Relaxed point defects in B2PAs (P3m1)

Each is one defect in a periodic cell, named by the atoms that it adds and removes. Nearby atoms may have rearranged, and its site needn't be the most stable one. Unless it was free, the lattice is the bulk crystal's, which may come from another functional.

One P vacancy (As18B36P17, charge -2, atomic moments summing to 0.5 μB), loosely relaxed in r2SCAN+rVV10:
71
Lattice="9.8182 0 0 4.9091 8.5028 0 0 0 10.8612" pbc="T T T"
B 9.825 1.893 0.015
P 3.229 1.886 1.949
P 6.571 1.885 1.944
P 11.439 4.707 1.946
P 9.807 7.552 1.941
P 13.096 7.568 1.945
P 4.913 4.721 1.951
P 8.203 4.709 1.952
P 6.549 7.583 1.952
B 1.799 0.847 2.642
B 4.899 0.952 2.575
B 3.27 3.777 2.58
B 6.558 3.771 2.582
B 9.819 3.985 2.644
B 4.915 6.622 2.581
B 8.155 6.594 2.557
B 11.465 6.6 2.568
B 7.994 0.833 2.661
As 1.639 0.935 4.642
As 4.902 0.947 4.662
As 8.175 0.936 4.66
As 3.269 3.775 4.672
As 6.551 3.776 4.674
As 9.818 3.78 4.651
As 4.912 6.607 4.673
As 8.177 6.612 4.655
As 11.459 6.609 4.662
B 3.264 1.884 5.408
B 6.539 1.888 5.418
B 9.818 1.885 5.408
B 4.908 4.716 5.412
B 8.181 4.723 5.414
B 11.454 4.721 5.416
B 13.093 7.549 5.417
B 6.543 7.556 5.409
B 9.815 7.555 5.4
P 3.271 1.885 7.376
P 6.545 1.884 7.38
P 9.819 1.892 7.379
P 4.912 4.722 7.383
P 8.187 4.721 7.378
P 11.453 4.721 7.38
P 6.546 7.561 7.375
P 9.817 7.555 7.372
P 13.091 7.557 7.38
B 1.649 0.941 8.015
B 4.911 0.945 8.017
B 8.174 0.939 8.028
B 3.276 3.778 8.022
B 6.554 3.777 8.024
B 9.824 3.794 8.031
B 4.916 6.618 8.023
B 8.182 6.613 8.012
B 11.459 6.614 8.015
As 4.91 0.948 10.111
As 1.595 0.972 10.135
As 8.231 0.972 10.142
As 9.825 3.731 10.143
As 3.272 3.776 10.117
As 6.559 3.777 10.118
As 4.914 6.623 10.119
As 8.18 6.61 10.105
As 11.459 6.612 10.107
B 3.263 1.88 10.844
B 6.556 1.879 10.843
B 4.913 4.724 10.842
B 8.197 4.719 10.846
B 11.447 4.722 10.843
B 6.55 7.574 10.844
B 9.817 7.555 10.835
B 13.089 7.57 10.843

One P vacancy (As18B36P17, charge -4, atomic moments summing to 0.5 μB), relaxed in r2SCAN+rVV10:
71
Lattice="9.8182 0 0 4.9091 8.5028 0 0 0 10.8612" pbc="T T T"
B 9.814 1.874 0.009
B 8.197 4.709 0
P 6.584 1.885 1.946
P 9.81 7.551 1.946
P 13.108 7.589 1.949
P 3.242 1.86 1.972
P 4.91 4.72 1.955
P 8.224 4.704 1.971
P 11.418 4.707 1.971
P 6.552 7.601 1.972
B 4.913 0.973 2.548
B 8.141 6.589 2.543
B 11.485 6.594 2.546
B 8.031 0.855 2.65
B 3.265 3.771 2.57
B 6.569 3.777 2.567
B 4.92 6.627 2.567
B 1.855 0.82 2.681
B 9.821 4.03 2.677
As 1.636 0.943 4.63
As 4.891 0.95 4.642
As 9.816 3.789 4.633
As 8.17 6.612 4.639
As 11.451 6.602 4.644
As 8.183 0.948 4.65
As 3.263 3.774 4.669
As 6.559 3.777 4.667
As 4.91 6.615 4.664
B 3.255 1.888 5.412
B 6.54 1.885 5.408
B 9.811 1.888 5.426
B 4.91 4.718 5.405
B 8.183 4.723 5.418
B 11.45 4.717 5.42
B 6.539 7.56 5.409
B 9.809 7.556 5.389
B 13.085 7.557 5.402
P 3.267 1.887 7.376
P 6.546 1.886 7.368
P 9.815 1.887 7.368
P 4.909 4.722 7.374
P 8.181 4.718 7.375
P 11.453 4.717 7.382
P 6.543 7.561 7.37
P 9.813 7.554 7.365
P 13.087 7.56 7.368
B 1.658 0.94 8.024
B 4.909 0.946 8.018
B 8.164 0.942 8.017
B 3.269 3.777 8.033
B 6.549 3.779 8.024
B 9.821 3.79 8.038
B 4.914 6.622 8.021
B 8.179 6.608 8.013
B 11.455 6.611 8.018
As 4.905 0.948 10.113
As 1.595 0.967 10.139
As 8.226 0.969 10.128
As 3.266 3.771 10.129
As 6.559 3.777 10.123
As 4.914 6.623 10.121
As 8.179 6.604 10.112
As 11.455 6.601 10.113
As 9.819 3.716 10.153
B 6.557 1.879 10.844
B 9.815 7.553 10.841
B 13.088 7.569 10.845
B 3.258 1.88 10.86
B 4.911 4.722 10.851
B 11.44 4.709 10.859
B 6.545 7.572 10.86

One As vacancy (As17B36P18, charge -3), loosely relaxed in r2SCAN+rVV10:
71
Lattice="9.8182 0 0 4.9091 8.5028 0 0 0 10.8612" pbc="T T T"
B 6.575 1.903 0.008
B 9.845 1.9 0.018
B 4.94 4.741 0.016
B 11.478 4.741 0.008
B 6.571 7.575 0.028
B 9.842 7.566 0.006
B 3.287 1.895 0.056
P 3.264 1.88 2.033
P 6.557 1.89 1.976
P 9.849 1.886 1.988
P 4.918 4.727 1.985
P 8.208 4.735 1.97
P 11.483 4.728 1.975
P 6.558 7.582 1.996
P 9.839 7.571 1.972
P 13.113 7.563 1.968
B 4.941 0.943 2.62
B 8.202 0.957 2.603
B 3.292 3.801 2.631
B 6.569 3.789 2.609
B 9.846 3.786 2.609
B 4.933 6.615 2.614
B 8.203 6.629 2.609
B 11.477 6.622 2.608
B 1.614 0.93 2.797
B 1.367 0.785 4.557
As 4.795 1.012 4.71
As 8.234 0.958 4.688
As 3.283 3.64 4.722
As 6.563 3.786 4.704
As 9.877 3.762 4.698
As 4.946 6.641 4.701
As 11.471 6.621 4.699
As 8.194 6.671 4.698
B 10.046 1.804 5.345
B 6.574 7.781 5.348
B 6.543 1.882 5.411
B 4.904 4.718 5.415
B 8.214 4.741 5.405
B 11.519 4.734 5.404
B 9.858 7.605 5.403
B 13.112 7.57 5.414
P 9.898 1.882 7.345
P 6.576 7.63 7.349
P 3.309 1.916 7.381
P 6.572 1.905 7.386
P 4.935 4.737 7.392
P 8.219 4.742 7.375
P 11.502 4.732 7.378
P 9.849 7.593 7.378
P 13.122 7.573 7.384
B 8.233 0.97 8.008
B 6.584 3.802 8.025
B 9.862 3.784 8.005
B 4.957 6.644 8.013
B 8.207 6.647 8.002
B 11.483 6.63 8.02
B 1.703 0.985 8.064
B 4.925 0.98 8.052
B 3.309 3.775 8.063
As 1.665 0.958 10.145
As 4.932 0.961 10.142
As 8.215 0.964 10.115
As 3.303 3.792 10.15
As 6.573 3.796 10.123
As 9.85 3.787 10.114
As 4.949 6.63 10.121
As 8.201 6.637 10.112
As 11.48 6.629 10.118
B 8.211 4.74 10.855
B 13.119 7.571 10.856

One As vacancy (As17B36P18, charge -2, atomic moments summing to 0.6 μB), relaxed in r2SCAN+rVV10:
71
Lattice="9.8182 0 0 4.9091 8.5028 0 0 0 10.8612" pbc="T T T"
B 3.282 1.892 0.049
B 6.575 1.905 0.001
B 9.846 1.897 0.023
B 4.938 4.737 0.008
B 11.478 4.735 0.012
B 6.567 7.574 0.022
B 9.841 7.566 0.004
P 3.261 1.871 2.025
P 6.563 1.896 1.965
P 9.846 1.883 1.992
P 4.927 4.724 1.977
P 8.211 4.737 1.969
P 11.48 4.725 1.982
P 6.558 7.575 1.99
P 9.839 7.564 1.968
P 13.108 7.562 1.962
B 4.946 0.945 2.606
B 8.199 0.952 2.601
B 3.3 3.783 2.621
B 6.576 3.79 2.605
B 9.845 3.784 2.612
B 4.927 6.613 2.604
B 8.204 6.629 2.61
B 11.478 6.619 2.609
B 1.615 0.924 2.788
B 1.357 0.781 4.544
As 8.236 0.95 4.684
As 4.855 1.015 4.676
As 3.312 3.68 4.708
As 9.873 3.75 4.698
As 6.591 3.799 4.697
As 4.939 6.647 4.687
As 11.471 6.618 4.698
As 8.186 6.673 4.696
B 10.036 1.797 5.358
B 6.559 1.905 5.422
B 4.933 4.715 5.426
B 8.228 4.749 5.418
B 11.509 4.706 5.423
B 9.834 7.61 5.417
B 13.107 7.565 5.418
B 6.568 7.779 5.356
P 3.296 1.93 7.381
P 6.57 1.908 7.393
P 9.887 1.882 7.354
P 4.939 4.741 7.397
P 8.218 4.748 7.386
P 11.495 4.732 7.395
P 6.574 7.628 7.353
P 9.84 7.6 7.388
P 13.113 7.573 7.388
B 4.919 0.99 8.047
B 8.227 0.967 8.013
B 6.584 3.803 8.027
B 9.857 3.785 8.012
B 4.953 6.646 8.014
B 11.475 6.632 8.024
B 8.204 6.65 8.01
B 1.698 0.986 8.056
B 3.312 3.783 8.068
As 1.66 0.959 10.138
As 4.93 0.962 10.141
As 8.216 0.965 10.117
As 6.578 3.796 10.121
As 9.85 3.782 10.12
As 4.943 6.631 10.12
As 8.199 6.636 10.116
As 11.477 6.625 10.122
As 3.3 3.791 10.153
B 8.213 4.74 10.855
B 13.115 7.57 10.852

One B vacancy (As18B35P18, charge -3), loosely relaxed in r2SCAN+rVV10:
71
Lattice="9.8182 0 0 4.9091 8.5028 0 0 0 10.8612" pbc="T T T"
P 3.261 1.881 1.937
P 6.554 1.879 1.935
P 9.816 1.891 1.921
P 4.914 4.726 1.937
P 8.198 4.71 1.934
P 11.445 4.715 1.937
P 6.546 7.577 1.932
P 9.816 7.554 1.944
P 13.089 7.574 1.935
B 4.911 0.947 2.582
B 1.618 0.962 2.6
B 8.207 0.96 2.599
B 3.276 3.779 2.577
B 6.553 3.777 2.577
B 9.823 3.754 2.605
B 4.913 6.623 2.575
B 8.178 6.61 2.577
B 11.461 6.613 2.579
As 1.64 0.944 4.68
As 4.91 0.946 4.678
As 8.182 0.942 4.681
As 3.273 3.778 4.675
As 6.552 3.776 4.675
As 9.823 3.78 4.685
As 4.911 6.618 4.675
As 8.179 6.608 4.677
As 11.46 6.609 4.678
B 3.275 1.889 5.425
B 6.542 1.887 5.425
B 9.818 1.886 5.425
B 4.911 4.723 5.413
B 8.183 4.722 5.429
B 11.458 4.723 5.43
B 6.547 7.555 5.427
B 9.817 7.554 5.42
B 13.089 7.553 5.426
P 3.27 1.878 7.392
P 6.548 1.875 7.392
P 9.819 1.882 7.381
P 4.912 4.721 7.386
P 8.193 4.716 7.397
P 11.446 4.717 7.398
P 9.817 7.55 7.394
P 6.551 7.563 7.393
P 13.083 7.56 7.393
B 1.656 0.936 8.037
B 4.911 0.943 8.033
B 8.164 0.932 8.035
B 3.275 3.776 8.029
B 6.553 3.773 8.027
B 9.824 3.787 8.042
B 4.912 6.62 8.025
B 8.182 6.606 8.034
B 11.459 6.606 8.035
As 4.9 0.949 10.123
As 1.519 1.029 10.137
As 8.273 1.006 10.129
As 9.837 3.613 10.144
As 3.272 3.775 10.124
As 6.567 3.767 10.122
As 4.913 6.637 10.121
As 8.175 6.598 10.123
As 11.462 6.598 10.125
B 3.252 1.867 10.826
B 6.551 1.861 10.825
B 4.921 4.73 10.827
B 8.231 4.7 10.821
B 11.427 4.71 10.827
B 6.558 7.6 10.818
B 9.816 7.55 10.835
B 13.077 7.584 10.823

One B vacancy (As18B35P18, charge -2, atomic moments summing to 0.6 μB), relaxed in r2SCAN+rVV10:
71
Lattice="9.8182 0 0 4.9091 8.5028 0 0 0 10.8612" pbc="T T T"
P 3.262 1.884 1.949
P 6.563 1.887 1.948
P 9.823 1.896 1.936
P 4.911 4.723 1.947
P 8.198 4.719 1.941
P 11.445 4.714 1.947
P 6.55 7.573 1.939
P 9.823 7.558 1.946
P 13.098 7.572 1.946
B 1.62 0.957 2.605
B 4.916 0.951 2.582
B 8.209 0.958 2.605
B 3.274 3.78 2.585
B 6.556 3.783 2.582
B 9.82 3.759 2.61
B 4.918 6.619 2.579
B 8.184 6.616 2.579
B 11.465 6.614 2.579
As 1.643 0.942 4.685
As 4.912 0.949 4.679
As 8.185 0.942 4.686
As 3.272 3.777 4.68
As 6.552 3.779 4.676
As 9.82 3.784 4.688
As 4.914 6.613 4.674
As 8.181 6.612 4.675
As 11.462 6.61 4.678
B 3.276 1.888 5.427
B 6.546 1.89 5.423
B 9.822 1.889 5.421
B 4.91 4.72 5.414
B 8.18 4.726 5.425
B 11.458 4.725 5.429
B 6.547 7.552 5.422
B 9.82 7.556 5.413
B 13.094 7.553 5.422
P 3.269 1.877 7.394
P 6.547 1.883 7.39
P 9.825 1.89 7.374
P 4.906 4.717 7.385
P 8.187 4.721 7.389
P 11.445 4.72 7.395
P 6.549 7.556 7.385
P 9.818 7.552 7.385
P 13.089 7.554 7.387
B 1.65 0.926 8.028
B 4.913 0.942 8.028
B 8.178 0.937 8.018
B 3.269 3.773 8.028
B 6.549 3.778 8.026
B 9.815 3.795 8.034
B 4.913 6.611 8.023
B 8.184 6.61 8.027
B 11.458 6.61 8.028
As 4.908 0.945 10.115
As 1.511 0.97 10.117
As 8.27 0.981 10.098
As 9.784 3.641 10.127
As 3.254 3.767 10.12
As 6.555 3.784 10.118
As 4.919 6.61 10.117
As 8.181 6.608 10.114
As 11.456 6.601 10.115
B 3.235 1.873 10.841
B 6.587 1.89 10.842
B 4.902 4.715 10.84
B 8.211 4.725 10.829
B 11.417 4.696 10.837
B 6.562 7.575 10.827
B 9.822 7.556 10.839
B 13.107 7.578 10.838

One interstitial P atom (As18B36P19, charge +1), loosely relaxed in r2SCAN+rVV10:
73
Lattice="9.8182 0 0 4.9091 8.5028 0 0 0 10.8612" pbc="T T T"
B 6.611 7.514 0.014
P 0.449 0.688 1.399
P 9.185 2.34 1.814
P 3.328 1.858 1.943
P 13.133 7.556 1.948
P 6.443 1.873 1.95
P 4.917 4.701 1.959
P 11.491 4.719 1.95
P 8.209 4.754 1.963
P 6.734 7.368 2.007
P 9.87 7.534 1.955
B 1.896 0.752 2.585
B 4.889 0.923 2.592
B 8.006 0.956 2.603
B 3.286 3.748 2.597
B 6.551 3.772 2.594
B 9.845 3.908 2.634
B 8.31 6.545 2.632
B 4.972 6.574 2.612
B 11.505 6.603 2.587
As 1.645 0.926 4.645
As 4.908 0.936 4.677
As 8.171 0.954 4.673
As 3.287 3.768 4.682
As 6.555 3.779 4.679
As 9.835 3.79 4.692
As 4.932 6.601 4.689
As 8.216 6.597 4.701
As 11.477 6.609 4.67
B 3.268 1.875 5.408
B 6.536 1.892 5.406
B 9.824 1.885 5.369
B 4.92 4.714 5.421
B 8.191 4.712 5.424
B 11.476 4.724 5.41
B 6.564 7.551 5.412
B 9.844 7.551 5.415
B 13.108 7.555 5.395
P 3.275 1.886 7.382
P 6.538 1.89 7.366
P 9.815 1.887 7.356
P 4.923 4.716 7.386
P 8.189 4.718 7.379
P 11.476 4.724 7.372
P 6.559 7.548 7.384
P 9.839 7.552 7.376
P 13.105 7.55 7.365
B 1.625 0.944 7.996
B 4.913 0.939 8.007
B 8.172 0.94 7.976
B 3.289 3.777 8.019
B 6.561 3.776 8.023
B 9.839 3.786 7.987
B 4.927 6.609 8.02
B 8.207 6.611 8.006
B 11.477 6.611 8.013
As 8.117 0.927 10.048
As 1.709 0.944 10.128
As 4.908 0.929 10.09
As 3.308 3.788 10.109
As 6.57 3.777 10.114
As 9.858 3.839 10.066
As 4.946 6.617 10.116
As 8.237 6.606 10.088
As 11.489 6.612 10.104
B 6.515 1.885 10.839
B 9.652 1.983 10.807
B 8.208 4.732 10.845
B 11.492 4.724 10.848
B 9.853 7.547 10.847
B 13.125 7.561 10.845
B 3.31 1.907 10.853
B 4.938 4.727 10.852

One interstitial P atom (As18B36P19, charge +3), loosely relaxed in r2SCAN+rVV10:
73
Lattice="9.8182 0 0 4.9091 8.5028 0 0 0 10.8612" pbc="T T T"
B 3.316 1.911 0.028
B 6.503 1.914 0.033
B 9.827 1.913 0.007
B 4.911 4.668 0.03
B 8.179 4.722 0.011
B 11.473 4.72 0.016
B 6.562 7.554 0.004
B 9.824 7.573 0.012
B 13.085 7.553 0.012
P 9.817 0.001 0.573
P 3.288 1.895 1.98
P 6.534 1.896 1.984
P 9.82 1.951 2.038
P 4.91 4.705 1.982
P 8.183 4.724 1.973
P 11.461 4.725 1.978
P 6.602 7.528 2.031
P 13.039 7.527 2.036
P 9.821 7.558 1.975
B 4.913 0.943 2.61
B 1.666 0.961 2.615
B 8.161 0.961 2.616
B 3.275 3.781 2.613
B 6.555 3.784 2.611
B 9.828 3.832 2.626
B 4.914 6.587 2.617
B 8.233 6.596 2.624
B 11.415 6.592 2.627
As 1.645 0.947 4.7
As 4.914 0.946 4.69
As 8.182 0.948 4.7
As 3.278 3.78 4.692
As 6.553 3.782 4.69
As 9.825 3.79 4.706
As 4.915 6.609 4.704
As 8.198 6.61 4.702
As 11.447 6.61 4.705
B 3.281 1.892 5.41
B 6.542 1.894 5.408
B 9.821 1.892 5.405
B 4.913 4.716 5.413
B 8.182 4.722 5.422
B 11.463 4.72 5.424
B 6.554 7.555 5.408
B 9.82 7.567 5.427
B 13.09 7.555 5.407
P 3.285 1.894 7.373
P 6.535 1.896 7.37
P 9.82 1.899 7.367
P 4.911 4.704 7.373
P 8.182 4.721 7.382
P 11.462 4.72 7.384
P 6.557 7.55 7.37
P 9.821 7.564 7.385
P 13.084 7.551 7.37
B 1.639 0.945 7.96
B 4.913 0.948 8.022
B 8.185 0.947 7.958
B 3.277 3.778 8.021
B 6.552 3.78 8.017
B 9.823 3.786 8.012
B 4.915 6.609 7.963
B 8.191 6.612 8.009
B 11.456 6.611 8.01
As 1.747 1.008 10.027
As 8.072 1.012 10.026
As 4.916 6.473 10.028
As 4.912 0.948 10.11
As 3.275 3.776 10.109
As 6.558 3.783 10.103
As 9.83 3.825 10.094
As 8.227 6.599 10.089
As 11.418 6.592 10.09

One interstitial P atom (As18B36P19, charge -1), loosely relaxed in r2SCAN+rVV10:
73
Lattice="9.8182 0 0 4.9091 8.5028 0 0 0 10.8612" pbc="T T T"
B 3.221 1.861 0.029
B 4.913 4.7 0.005
B 8.201 4.684 0.005
B 11.431 4.683 0.027
B 6.534 7.541 0.003
P 8.898 2.007 1.434
P 13.087 7.546 1.936
P 6.465 1.837 1.956
P 3.359 1.885 1.988
P 10.748 2.422 2.043
P 4.972 4.736 1.969
P 8.263 4.668 1.974
P 11.544 4.853 1.995
P 6.565 7.588 1.971
P 9.825 7.555 1.966
B 8.015 0.828 2.573
B 4.908 0.934 2.6
B 3.348 3.818 2.616
B 6.592 3.751 2.594
B 4.936 6.641 2.589
B 8.195 6.599 2.591
B 11.508 6.671 2.586
B 1.837 0.92 2.727
B 9.999 4.048 2.781
As 8.207 0.956 4.635
As 1.686 0.925 4.745
As 4.923 0.941 4.679
As 3.297 3.783 4.703
As 6.569 3.78 4.679
As 4.931 6.614 4.681
As 8.198 6.616 4.686
As 11.482 6.628 4.673
As 9.855 3.84 4.767
B 6.557 1.889 5.39
B 9.845 1.901 5.386
B 4.931 4.721 5.431
B 8.185 4.737 5.449
B 9.835 7.555 5.424
B 13.112 7.562 5.391
B 3.301 1.893 5.453
B 11.5 4.75 5.458
B 6.563 7.541 5.453
P 6.518 1.876 7.342
P 13.082 7.524 7.342
P 3.267 1.883 7.407
P 9.8 1.868 7.361
P 4.916 4.708 7.403
P 8.173 4.719 7.402
P 11.469 4.717 7.405
P 6.546 7.535 7.406
P 9.812 7.542 7.391
B 8.125 0.897 7.904
B 1.631 0.927 8.026
B 4.897 0.931 8.021
B 6.553 3.758 8.04
B 9.82 3.779 7.998
B 4.908 6.601 8.032
B 8.18 6.601 8.05
B 11.453 6.601 8.026
B 3.28 3.77 8.064
As 8.04 0.834 9.929
As 1.585 0.919 10.122
As 4.849 0.921 10.111
As 6.55 3.746 10.137
As 9.807 3.733 10.07
As 4.901 6.589 10.123
As 8.177 6.587 10.14
As 11.432 6.566 10.114
As 3.264 3.756 10.162
B 9.636 1.77 10.588
B 6.496 1.844 10.834
B 13.062 7.513 10.826
B 9.809 7.537 10.858

One interstitial P atom (As18B36P19, charge -3), loosely relaxed in r2SCAN+rVV10:
73
Lattice="9.8182 0 0 4.9091 8.5028 0 0 0 10.8612" pbc="T T T"
B 4.91 4.761 0.015
P 7.044 7.837 1.746
P 12.531 7.828 1.711
P 6.522 1.934 1.948
P 9.827 1.897 1.941
P 3.319 1.954 1.94
P 11.468 4.743 1.938
P 8.159 4.751 1.94
P 9.818 7.572 1.923
P 4.893 4.671 1.976
P 4.909 7.863 2.18
B 9.825 3.801 2.533
B 4.921 0.974 2.563
B 8.123 1.049 2.579
B 1.736 1.068 2.566
B 3.302 3.784 2.568
B 6.531 3.786 2.566
B 8.224 6.622 2.574
B 11.401 6.602 2.574
B 4.85 6.252 2.891
As 1.646 0.92 4.635
As 8.191 0.92 4.643
As 9.827 3.775 4.628
As 8.174 6.612 4.641
As 11.478 6.609 4.64
As 4.916 0.949 4.656
As 3.289 3.77 4.663
As 6.55 3.771 4.666
As 4.918 6.504 4.782
B 3.27 1.878 5.409
B 6.56 1.875 5.409
B 9.826 1.881 5.362
B 8.191 4.715 5.385
B 11.461 4.715 5.384
B 6.546 7.542 5.423
B 13.102 7.537 5.427
B 9.825 7.554 5.377
B 4.915 4.651 5.51
P 9.824 1.89 7.338
P 8.184 4.721 7.348
P 11.459 4.72 7.347
P 9.822 7.559 7.332
P 3.283 1.891 7.369
P 6.549 1.889 7.371
P 4.915 4.703 7.433
P 6.558 7.566 7.378
P 13.088 7.56 7.381
B 4.918 0.942 8.019
B 1.65 0.964 8.002
B 8.19 0.961 8.001
B 3.275 3.782 8.039
B 6.557 3.781 8.04
B 9.823 3.782 7.998
B 8.206 6.607 7.974
B 11.442 6.605 7.974
B 4.923 6.615 8.068
As 8.221 6.621 10.038
As 11.42 6.611 10.038
As 1.66 0.984 10.076
As 4.92 0.958 10.115
As 8.178 0.974 10.079
As 3.283 3.813 10.118
As 6.548 3.811 10.12
As 9.82 3.772 10.097
As 4.919 6.673 10.194
B 3.286 1.918 10.847
B 9.823 1.88 10.845
B 8.189 4.748 10.832
B 11.449 4.739 10.833
B 6.65 7.607 10.77
B 9.822 7.568 10.837
B 12.992 7.587 10.77
B 6.548 1.914 10.851

One interstitial P atom (As18B36P19, charge +2, atomic moments summing to 0.6 μB), loosely relaxed in r2SCAN+rVV10:
73
Lattice="9.8182 0 0 4.9091 8.5028 0 0 0 10.8612" pbc="T T T"
B 3.304 1.903 0.017
B 6.493 1.913 0.014
B 9.801 1.89 0.007
B 4.907 4.665 0.017
B 8.182 4.724 0.009
B 11.472 4.726 0.014
B 6.547 7.541 0.015
B 9.828 7.571 0.012
P 0.005 0.003 0.607
P 3.285 1.893 1.973
P 6.536 1.896 1.972
P 9.82 1.959 2.028
P 4.913 4.706 1.974
P 8.19 4.725 1.974
P 11.461 4.728 1.978
P 6.617 7.517 2.027
P 13.053 7.533 2.027
P 9.828 7.557 1.977
B 4.915 0.945 2.604
B 1.667 0.957 2.614
B 8.166 0.967 2.616
B 3.277 3.781 2.607
B 6.559 3.783 2.604
B 9.834 3.826 2.633
B 4.925 6.584 2.617
B 8.24 6.599 2.633
B 11.427 6.599 2.623
As 1.644 0.946 4.697
As 4.91 0.946 4.685
As 8.179 0.952 4.699
As 3.277 3.778 4.688
As 6.553 3.783 4.684
As 9.827 3.793 4.708
As 4.916 6.605 4.699
As 8.202 6.609 4.706
As 11.452 6.613 4.702
B 3.278 1.891 5.413
B 6.535 1.896 5.409
B 9.82 1.893 5.41
B 4.912 4.713 5.412
B 8.183 4.721 5.427
B 11.466 4.723 5.428
B 6.554 7.553 5.409
B 9.823 7.566 5.43
B 13.093 7.558 5.409
P 3.279 1.892 7.374
P 6.529 1.898 7.365
P 9.815 1.899 7.372
P 4.909 4.706 7.372
P 8.181 4.722 7.385
P 11.461 4.722 7.387
P 6.554 7.547 7.371
P 9.821 7.563 7.388
P 13.085 7.553 7.373
B 1.636 0.941 7.968
B 4.909 0.949 8.023
B 8.172 0.953 7.959
B 3.276 3.777 8.024
B 6.55 3.781 8.019
B 9.822 3.79 8.018
B 4.915 6.602 7.965
B 8.193 6.611 8.014
B 11.456 6.612 8.017
As 1.728 0.996 10.035
As 8.066 1.024 10.023
As 4.921 6.475 10.03
As 4.902 0.948 10.11
As 3.273 3.77 10.112
As 6.554 3.783 10.106
As 9.832 3.832 10.1
As 8.235 6.597 10.095
As 11.427 6.597 10.099
B 13.109 7.57 10.848

One interstitial As atom (As19B36P18, charge +1), loosely relaxed in r2SCAN+rVV10:
73
Lattice="9.8182 0 0 4.9091 8.5028 0 0 0 10.8612" pbc="T T T"
B 6.582 7.541 -0.001
P 12.039 7.926 1.609
As 14.189 7.927 1.629
P 6.532 1.946 1.942
P 9.869 1.959 1.947
P 4.954 4.711 1.949
P 11.472 4.725 1.946
P 3.299 1.918 1.957
P 8.214 4.712 1.951
P 6.737 7.519 1.985
P 9.718 7.537 1.974
B 1.7 0.961 2.605
B 4.904 0.961 2.603
B 8.177 1.102 2.61
B 3.307 3.812 2.599
B 6.577 3.793 2.594
B 9.864 3.805 2.597
B 11.292 6.542 2.634
B 8.229 6.562 2.634
B 5.186 6.492 2.685
As 1.673 0.952 4.685
As 4.925 0.954 4.685
As 8.203 0.952 4.677
As 3.302 3.788 4.682
As 6.577 3.783 4.676
As 9.852 3.786 4.676
As 4.964 6.604 4.707
As 8.217 6.608 4.702
As 11.472 6.617 4.681
B 3.296 1.9 5.424
B 6.561 1.894 5.403
B 9.849 1.894 5.397
B 4.94 4.715 5.421
B 8.212 4.718 5.416
B 11.482 4.726 5.411
B 6.583 7.566 5.427
B 9.845 7.566 5.419
B 13.121 7.556 5.374
P 3.296 1.891 7.39
P 6.561 1.898 7.367
P 9.85 1.897 7.364
P 4.935 4.717 7.379
P 8.209 4.722 7.375
P 11.482 4.722 7.373
P 6.578 7.563 7.385
P 9.837 7.565 7.379
P 13.116 7.566 7.358
B 1.663 0.947 8.026
B 4.936 0.949 8.024
B 8.207 0.972 7.971
B 3.301 3.783 8.021
B 6.575 3.786 8.011
B 9.848 3.786 8.007
B 4.939 6.614 7.986
B 8.21 6.611 8.008
B 11.477 6.615 7.984
As 8.198 1.015 10.04
As 1.66 0.938 10.123
As 4.93 0.944 10.118
As 3.297 3.771 10.11
As 6.572 3.794 10.097
As 9.848 3.784 10.095
As 4.951 6.578 10.072
As 8.203 6.602 10.09
As 11.428 6.571 10.068
B 13.064 7.614 10.731
B 6.556 1.91 10.837
B 9.843 1.904 10.839
B 4.927 4.715 10.847
B 8.21 4.721 10.843
B 11.481 4.712 10.845
B 3.292 1.887 10.853
B 9.818 7.552 10.856

One interstitial As atom (As19B36P18, charge +3), loosely relaxed in r2SCAN+rVV10:
73
Lattice="9.8182 0 0 4.9091 8.5028 0 0 0 10.8612" pbc="T T T"
As 9.981 1.807 1.834
P 6.466 1.813 1.866
P 3.32 1.867 1.932
P 4.882 4.727 1.911
P 11.523 4.744 1.913
P 8.209 4.841 1.864
P 6.575 7.531 1.927
P 9.845 7.547 1.929
P 13.105 7.493 1.909
B 1.785 0.865 2.632
B 4.902 0.91 2.6
B 8.144 0.862 2.592
B 3.294 3.755 2.587
B 6.521 3.796 2.58
B 9.868 3.866 2.598
B 4.941 6.606 2.586
B 11.476 6.606 2.582
B 8.212 6.652 2.604
P 8.21 2.809 3.162
As 1.686 0.921 4.689
As 4.924 0.928 4.676
As 3.291 3.76 4.67
As 4.94 6.607 4.667
As 8.208 6.62 4.68
As 11.473 6.603 4.665
As 8.197 0.873 4.765
As 6.519 3.803 4.757
As 9.88 3.807 4.762
B 3.302 1.88 5.414
B 6.543 1.871 5.421
B 9.864 1.864 5.409
B 4.873 4.74 5.429
B 8.197 4.744 5.425
B 11.527 4.742 5.429
B 6.566 7.541 5.414
B 9.845 7.547 5.408
B 13.11 7.478 5.428
P 3.301 1.878 7.372
P 6.559 1.878 7.385
P 9.846 1.875 7.381
P 4.921 4.715 7.39
P 8.2 4.724 7.387
P 11.487 4.72 7.385
P 6.567 7.542 7.371
P 9.842 7.548 7.373
P 13.112 7.53 7.384
B 1.674 0.929 7.986
B 4.931 0.933 8.002
B 8.201 0.929 7.985
B 3.297 3.763 8.011
B 6.568 3.772 8.001
B 9.844 3.779 7.985
B 4.938 6.605 8.011
B 8.207 6.613 7.999
B 11.474 6.607 8.009
As 1.685 0.921 10.064
As 4.926 0.929 10.087
As 8.197 0.917 10.062
As 3.295 3.76 10.092
As 6.562 3.78 10.085
As 9.853 3.788 10.062
As 4.936 6.606 10.091
As 8.207 6.623 10.083
As 11.473 6.607 10.09
B 9.842 1.878 10.685
B 3.297 1.874 10.83
B 6.572 1.883 10.784
B 4.923 4.717 10.819
B 8.207 4.72 10.784
B 11.484 4.716 10.819
B 6.567 7.547 10.825
B 9.842 7.549 10.83
B 13.113 7.541 10.817
